Relaxed structures: Fm-3m Li2O(111) on Pnma GdScO3(110)

6 cells of Li2O(111) on 1 of GdScO3(110), with [1-21] along [001]; the film is strained by +0.9% and −2.5% in the plane and +0.5% along its normal. The learned potential PET-MAD placed the film on the substrate, for up to three pairs of terminations. DFT then relaxed up to 6 Å on each side of the interface, with the rest of the substrate held and the rest of the film rigid, and the same atoms of each slab alone.

The interface (16 Gd, 84 Li, 90 O and 16 Sc atoms), relaxed in r2SCAN+rVV10:
206
Lattice="5.4513 0 0 0 9.773 0 0 0 50.4" pbc="T T F"
Gd 5.375 0.521 6.678
O 0.87 8.329 6.765
O 3.296 0.3 6.85
O 4.714 2.641 7.175
Sc 2.9 2.1 7.846
Sc 0.083 6.921 7.874
O 1.106 0.939 8.422
Gd 2.503 8.824 8.543
O 2.061 3.769 8.618
O 4.594 5.444 8.934
O 1.663 6.761 9.002
Gd 0.001 3.383 9.139
O 4.682 8.322 9.067
O 3.759 1.384 9.499
Sc 2.783 5.214 9.908
Sc 5.447 0.323 10.135
O 1.646 9.017 10.635
Gd 0.11 6.95 10.934
O 0.696 2.107 10.954
O 3.778 3.768 11.129
O 1.114 4.98 11.246
O 3.432 6.636 11.436
Gd 2.821 1.779 11.512
O 4.394 9.528 11.781
Sc 0 3.542 12.321
Sc 2.726 8.429 12.321
O 1.041 7.361 12.922
O 2.046 0.432 13.241
Gd 2.626 5.353 13.193
O 4.41 2.096 13.442
O 1.685 3.303 13.523
O 4.771 4.967 13.725
Gd 5.352 0.046 13.773
O 3.767 7.811 14.044
Sc 2.726 1.857 14.644
Sc 0 6.743 14.644
O 1.685 5.675 15.245
Gd 0.1 3.667 15.516
O 0.68 8.519 15.563
O 3.767 0.41 15.765
O 1.041 1.617 15.846
O 3.406 3.281 16.048
Gd 2.825 8.133 16.096
O 4.41 6.126 16.367
Sc 0 0.171 16.967
Sc 2.726 5.057 16.967
O 1.041 3.989 17.568
Gd 2.626 1.981 17.839
O 2.046 6.834 17.886
O 4.41 8.498 18.088
O 1.685 9.704 18.169
O 4.771 1.595 18.371
Gd 5.352 6.447 18.418
O 3.767 4.44 18.69
Sc 0 3.372 19.29
Sc 2.726 8.258 19.29
O 1.655 2.29 19.873
Gd 0.091 0.275 20.151
O 0.65 5.155 20.228
O 3.806 6.865 20.436
O 1.054 8.002 20.523
O 3.383 9.698 20.641
Gd 2.815 4.833 20.668
O 4.38 2.708 20.937
Sc 2.71 1.681 21.527
Sc 0.011 6.602 21.762
O 1.069 0.607 22.199
O 2.014 3.485 22.491
Gd 2.648 8.43 22.458
O 4.363 5.027 22.583
O 1.807 6.331 22.789
Gd 5.287 2.947 22.994
O 4.734 8.017 23.126
O 3.879 1.041 23.194
Sc 2.804 4.829 23.707
Sc 0.073 9.723 23.989
O 1.892 8.982 24.579
O 0.768 1.855 24.701
O 3.704 3.466 24.838
Gd 2.831 1.368 25.141
Li 3.233 8.449 25.66
O 4.678 9.589 26.023
Li 0.775 8.128 26.118
Li 0.329 2.01 26.428
Li 3.383 3.696 26.61
Li 0.433 4.943 26.698
Li 3.225 6.455 26.903
O 5.013 6.569 27.341
O 2.345 8.084 27.333
O 2.284 1.786 27.362
O 2.272 4.99 27.41
O 5.03 3.385 27.533
Li 4.236 8.338 27.637
Li 1.787 0.038 27.812
Li 1.422 3.366 28.004
Li 1.323 6.618 27.976
Li 4.005 1.924 28.053
Li 4.176 4.968 28.16
Li 2.24 1.736 29.341
Li 5.003 6.7 29.304
Li 2.376 8.171 29.261
Li 5.074 3.367 29.405
Li 2.272 5.01 29.352
Li 5.059 0.108 29.52
O 1.404 0.099 29.946
O 4.124 1.708 29.992
O 1.394 6.629 30.017
O 4.154 8.299 29.986
O 1.406 3.36 30.051
O 4.114 5.011 30.053
Li 3.183 0.093 30.646
Li 0.504 1.763 30.691
Li 3.209 3.377 30.668
Li 0.482 5.029 30.676
Li 3.219 6.621 30.678
Li 0.538 8.225 30.653
Li 1.387 0.113 31.992
Li 4.113 1.742 31.992
Li 1.387 3.37 31.992
Li 4.113 4.999 31.992
Li 1.387 6.628 31.992
Li 4.113 8.257 31.992
O 3.205 0.112 32.655
O 0.48 1.741 32.655
O 3.205 3.37 32.655
O 0.48 4.999 32.655
O 3.205 6.628 32.655
O 0.48 8.257 32.655
Li 5.023 0.113 33.318
Li 2.297 1.742 33.318
Li 5.023 3.37 33.318
Li 2.297 4.999 33.318
Li 5.023 6.628 33.318
Li 2.297 8.257 33.318
Li 3.204 0.113 34.642
Li 0.479 1.742 34.642
Li 3.204 3.37 34.642
Li 0.479 4.999 34.642
Li 3.204 6.628 34.642
Li 0.479 8.257 34.642
O 5.022 0.112 35.304
O 2.297 1.741 35.304
O 5.022 3.37 35.304
O 2.297 4.999 35.304
O 5.022 6.628 35.304
O 2.297 8.257 35.304
Li 1.388 0.113 35.967
Li 4.114 1.742 35.967
Li 1.388 3.37 35.967
Li 4.114 4.999 35.967
Li 1.388 6.628 35.967
Li 4.114 8.257 35.967
Li 5.021 0.113 37.291
Li 2.296 1.742 37.291
Li 5.021 3.37 37.291
Li 2.296 4.999 37.291
Li 5.021 6.628 37.291
Li 2.296 8.257 37.291
O 1.388 0.112 37.954
O 4.114 1.741 37.954
O 1.388 3.37 37.954
O 4.114 4.999 37.954
O 1.388 6.628 37.954
O 4.114 8.257 37.954
Li 3.205 0.113 38.617
Li 0.48 1.742 38.617
Li 3.205 3.37 38.617
Li 0.48 4.999 38.617
Li 3.205 6.628 38.617
Li 0.48 8.257 38.617
Li 1.376 0.112 39.923
Li 4.102 1.741 39.923
Li 1.376 3.37 39.923
Li 4.102 4.998 39.923
Li 1.376 6.627 39.923
Li 4.102 8.256 39.923
O 3.197 0.112 40.573
O 0.471 1.741 40.573
O 3.197 3.37 40.573
O 0.471 4.999 40.573
O 3.197 6.627 40.573
O 0.471 8.256 40.573
Li 5.008 0.112 41.235
Li 2.283 1.74 41.235
Li 5.008 3.369 41.235
Li 2.283 4.998 41.235
Li 5.008 6.627 41.235
Li 2.283 8.256 41.235
Li 3.18 0.113 42.549
Li 0.454 1.742 42.549
Li 3.18 3.371 42.549
Li 0.454 5 42.549
Li 3.18 6.629 42.549
Li 0.454 8.258 42.549
O 4.996 0.112 43.211
O 2.27 1.741 43.211
O 4.996 3.37 43.211
O 2.27 4.999 43.211
O 4.996 6.628 43.211
O 2.27 8.256 43.211
Li 1.351 0.112 43.844
Li 4.077 1.741 43.844
Li 1.351 3.37 43.844
Li 4.077 4.998 43.844
Li 1.351 6.627 43.844
Li 4.077 8.256 43.844

The strained slab of Fm-3m Li2O(111) alone (84 Li and 42 O atoms), relaxed in r2SCAN+rVV10:
126
Lattice="5.4513 0 0 0 9.773 0 0 0 30.24" pbc="T T F"
Li 3.241 0.113 6.558
Li 0.515 1.742 6.558
Li 3.241 3.371 6.558
Li 0.515 5 6.558
Li 3.241 6.628 6.558
Li 0.515 8.257 6.558
O 5.051 0.113 7.189
O 2.325 1.742 7.189
O 5.051 3.371 7.189
O 2.325 5 7.189
O 5.051 6.629 7.189
O 2.325 8.257 7.189
Li 1.416 0.113 7.857
Li 4.141 1.742 7.857
Li 1.416 3.371 7.857
Li 4.141 5 7.857
Li 1.416 6.628 7.857
Li 4.141 8.257 7.857
Li 5.036 0.114 9.175
Li 2.311 1.743 9.175
Li 5.036 3.371 9.175
Li 2.311 5 9.175
Li 5.036 6.629 9.175
Li 2.311 8.258 9.175
O 1.402 0.114 9.834
O 4.127 1.743 9.834
O 1.402 3.372 9.834
O 4.127 5.001 9.834
O 1.402 6.629 9.834
O 4.127 8.258 9.834
Li 3.218 0.114 10.496
Li 0.492 1.743 10.496
Li 3.218 3.372 10.496
Li 0.492 5.001 10.496
Li 3.218 6.629 10.496
Li 0.492 8.258 10.496
Li 1.388 0.115 11.807
Li 4.114 1.744 11.807
Li 1.388 3.373 11.807
Li 4.114 5.002 11.807
Li 1.388 6.63 11.807
Li 4.114 8.259 11.807
O 3.206 0.115 12.47
O 0.48 1.744 12.47
O 3.206 3.372 12.47
O 0.48 5.001 12.47
O 3.206 6.63 12.47
O 0.48 8.259 12.47
Li 5.023 0.115 13.133
Li 2.298 1.744 13.133
Li 5.023 3.373 13.133
Li 2.298 5.001 13.133
Li 5.023 6.63 13.133
Li 2.298 8.259 13.133
Li 3.205 0.115 14.457
Li 0.479 1.744 14.457
Li 3.205 3.373 14.457
Li 0.479 5.002 14.457
Li 3.205 6.63 14.457
Li 0.479 8.259 14.457
O 5.023 0.115 15.119
O 2.297 1.744 15.119
O 5.023 3.372 15.119
O 2.297 5.001 15.119
O 5.023 6.63 15.119
O 2.297 8.259 15.119
Li 1.389 0.115 15.782
Li 4.115 1.744 15.782
Li 1.389 3.373 15.782
Li 4.115 5.001 15.782
Li 1.389 6.63 15.782
Li 4.115 8.259 15.782
Li 5.022 0.115 17.107
Li 2.296 1.744 17.107
Li 5.022 3.373 17.107
Li 2.296 5.002 17.107
Li 5.022 6.63 17.107
Li 2.296 8.259 17.107
O 1.389 0.115 17.769
O 4.114 1.744 17.769
O 1.389 3.372 17.769
O 4.114 5.001 17.769
O 1.389 6.63 17.769
O 4.114 8.259 17.769
Li 3.206 0.115 18.432
Li 0.48 1.744 18.432
Li 3.206 3.373 18.432
Li 0.48 5.001 18.432
Li 3.206 6.63 18.432
Li 0.48 8.259 18.432
Li 1.377 0.114 19.739
Li 4.102 1.743 19.739
Li 1.377 3.372 19.739
Li 4.102 5.001 19.739
Li 1.377 6.63 19.739
Li 4.102 8.258 19.739
O 3.198 0.114 20.388
O 0.472 1.743 20.388
O 3.198 3.372 20.388
O 0.472 5.001 20.388
O 3.198 6.63 20.388
O 0.472 8.259 20.388
Li 5.009 0.114 21.05
Li 2.283 1.743 21.05
Li 5.009 3.371 21.05
Li 2.283 5 21.05
Li 5.009 6.629 21.05
Li 2.283 8.258 21.05
Li 3.18 0.116 22.364
Li 0.455 1.744 22.364
Li 3.18 3.373 22.364
Li 0.455 5.002 22.364
Li 3.18 6.631 22.364
Li 0.455 8.26 22.364
O 4.997 0.114 23.026
O 2.271 1.743 23.026
O 4.997 3.372 23.026
O 2.271 5.001 23.026
O 4.997 6.63 23.026
O 2.271 8.259 23.026
Li 1.352 0.114 23.66
Li 4.078 1.743 23.66
Li 1.352 3.372 23.66
Li 4.078 5.001 23.66
Li 1.352 6.63 23.66
Li 4.078 8.258 23.66

The interface (16 Gd, 84 Li, 90 O and 16 Sc atoms), relaxed in r2SCAN+rVV10:
206
Lattice="5.4513 0 0 0 9.773 0 0 0 50.4" pbc="T T F"
O 0.707 5.683 6.512
O 3.465 7.31 7.046
Gd 2.661 5.279 7.078
O 3.905 3.259 7.227
Sc 5.277 6.836 7.764
Sc 2.583 2.095 8.054
O 1.358 0.517 8.262
O 1.79 3.822 8.725
Gd 2.694 8.535 8.74
O 4.29 5.502 8.989
Gd 5.114 3.49 9.14
O 1.557 6.651 9.094
O 4.806 8.36 9.258
O 3.841 1.464 9.463
Sc 0.119 0.343 10.009
Sc 2.611 5.218 10.184
O 1.7 9.027 10.745
O 0.758 2.154 10.897
Gd 0.074 7.066 10.991
O 3.744 3.739 11.184
O 1.027 5.046 11.427
O 3.398 6.632 11.525
Gd 2.862 1.687 11.568
O 4.422 9.542 11.813
Sc 0 3.542 12.406
Sc 2.726 8.429 12.406
O 1.041 7.361 13.007
O 2.046 0.432 13.325
Gd 2.626 5.353 13.278
O 4.41 2.096 13.527
O 1.685 3.303 13.608
O 4.771 4.967 13.81
Gd 5.352 0.046 13.857
O 3.767 7.811 14.129
Sc 2.726 1.857 14.729
Sc 0 6.743 14.729
O 1.685 5.675 15.33
Gd 0.1 3.667 15.601
O 0.68 8.519 15.648
O 3.767 0.41 15.85
O 1.041 1.617 15.931
O 3.406 3.281 16.133
Gd 2.825 8.133 16.18
O 4.41 6.126 16.452
Sc 0 0.171 17.052
Sc 2.726 5.057 17.052
O 1.041 3.989 17.652
Gd 2.626 1.981 17.924
O 2.046 6.834 17.971
O 4.41 8.498 18.173
O 1.685 9.704 18.254
O 4.771 1.595 18.456
Gd 5.352 6.447 18.503
O 3.767 4.44 18.774
Sc 0 3.372 19.375
Sc 2.726 8.258 19.375
O 1.696 2.291 20.015
Gd 0.128 0.324 20.236
O 0.623 5.13 20.299
O 3.734 6.776 20.391
O 1.017 8.025 20.568
Gd 2.783 4.725 20.782
O 3.442 9.645 20.885
O 4.427 2.719 21.03
Sc 5.333 6.6 21.613
Sc 2.842 1.663 21.789
O 1.143 0.571 22.367
O 2.116 3.422 22.581
O 4.266 5.141 22.683
O 1.557 6.25 22.736
Gd 2.468 8.251 22.728
Gd 5.418 3.264 23.018
O 4.664 8.08 23.003
O 4.08 1.496 23.57
Sc 5.364 9.755 23.783
Sc 2.552 5.006 23.958
O 1.244 8.619 24.666
O 0.762 4.501 24.782
Gd 5.43 6.613 24.84
O 3.259 6.532 24.9
Li 1.189 8.595 26.559
Li 0.968 4.586 26.663
Li 3.341 6.59 26.732
Li 3.565 0.115 26.873
Li 0.896 1.722 26.898
Li 3.605 3.247 26.92
O 5.414 6.585 27.076
O 5.428 0.104 27.423
O 2.674 4.886 27.502
O 2.681 1.685 27.553
O 5.404 3.267 27.572
O 2.715 8.253 27.559
Li 4.531 4.962 28.028
Li 1.673 6.592 28.042
Li 4.587 8.188 27.957
Li 1.791 0.077 28.236
Li 4.516 1.677 28.19
Li 1.782 3.297 28.242
Li 2.688 4.973 29.431
Li 2.722 8.176 29.434
Li 5.382 0.031 29.47
Li 2.683 1.687 29.519
Li 5.38 3.329 29.487
Li 5.383 6.58 29.568
O 4.499 4.974 30.119
O 1.746 6.572 30.108
O 4.517 8.182 30.122
O 1.761 0.059 30.16
O 4.489 1.675 30.159
O 1.767 3.318 30.17
Li 3.582 0.044 30.803
Li 0.849 1.683 30.805
Li 3.577 3.33 30.802
Li 0.875 4.934 30.795
Li 3.56 6.572 30.799
Li 0.883 8.215 30.793
Li 1.752 0.058 32.123
Li 4.478 1.687 32.123
Li 1.752 3.315 32.123
Li 4.478 4.944 32.123
Li 1.752 6.573 32.123
Li 4.478 8.202 32.123
O 3.57 0.057 32.785
O 0.844 1.686 32.785
O 3.57 3.315 32.785
O 0.844 4.944 32.785
O 3.57 6.573 32.785
O 0.844 8.202 32.785
Li 5.387 0.058 33.448
Li 2.662 1.687 33.448
Li 5.387 3.315 33.448
Li 2.662 4.944 33.448
Li 5.387 6.573 33.448
Li 2.662 8.202 33.448
Li 3.569 0.058 34.773
Li 0.844 1.687 34.773
Li 3.569 3.315 34.773
Li 0.844 4.944 34.773
Li 3.569 6.573 34.773
Li 0.844 8.202 34.773
O 5.387 0.057 35.435
O 2.661 1.686 35.435
O 5.387 3.315 35.435
O 2.661 4.944 35.435
O 5.387 6.573 35.435
O 2.661 8.202 35.435
Li 1.753 0.058 36.098
Li 4.479 1.687 36.098
Li 1.753 3.315 36.098
Li 4.479 4.944 36.098
Li 1.753 6.573 36.098
Li 4.479 8.202 36.098
Li 5.386 0.058 37.422
Li 2.661 1.687 37.422
Li 5.386 3.315 37.422
Li 2.661 4.944 37.422
Li 5.386 6.573 37.422
Li 2.661 8.202 37.422
O 1.753 0.057 38.084
O 4.479 1.686 38.084
O 1.753 3.315 38.084
O 4.479 4.944 38.084
O 1.753 6.573 38.084
O 4.479 8.202 38.084
Li 3.57 0.058 38.747
Li 0.845 1.687 38.747
Li 3.57 3.315 38.747
Li 0.845 4.944 38.747
Li 3.57 6.573 38.747
Li 0.845 8.202 38.747
Li 1.741 0.057 40.054
Li 4.466 1.686 40.054
Li 1.741 3.315 40.054
Li 4.466 4.944 40.054
Li 1.741 6.572 40.054
Li 4.466 8.201 40.054
O 3.562 0.057 40.704
O 0.836 1.686 40.704
O 3.562 3.315 40.704
O 0.836 4.944 40.704
O 3.562 6.572 40.704
O 0.836 8.201 40.704
Li 5.373 0.057 41.366
Li 2.647 1.685 41.366
Li 5.373 3.314 41.366
Li 2.647 4.943 41.366
Li 5.373 6.572 41.366
Li 2.647 8.201 41.366
Li 3.544 0.058 42.68
Li 0.819 1.687 42.68
Li 3.544 3.316 42.68
Li 0.819 4.945 42.68
Li 3.544 6.574 42.68
Li 0.819 8.203 42.68
O 5.361 0.057 43.342
O 2.635 1.686 43.342
O 5.361 3.315 43.342
O 2.635 4.944 43.342
O 5.361 6.573 43.342
O 2.635 8.201 43.342
Li 1.716 0.057 43.975
Li 4.442 1.686 43.975
Li 1.716 3.315 43.975
Li 4.442 4.944 43.975
Li 1.716 6.572 43.975
Li 4.442 8.201 43.975
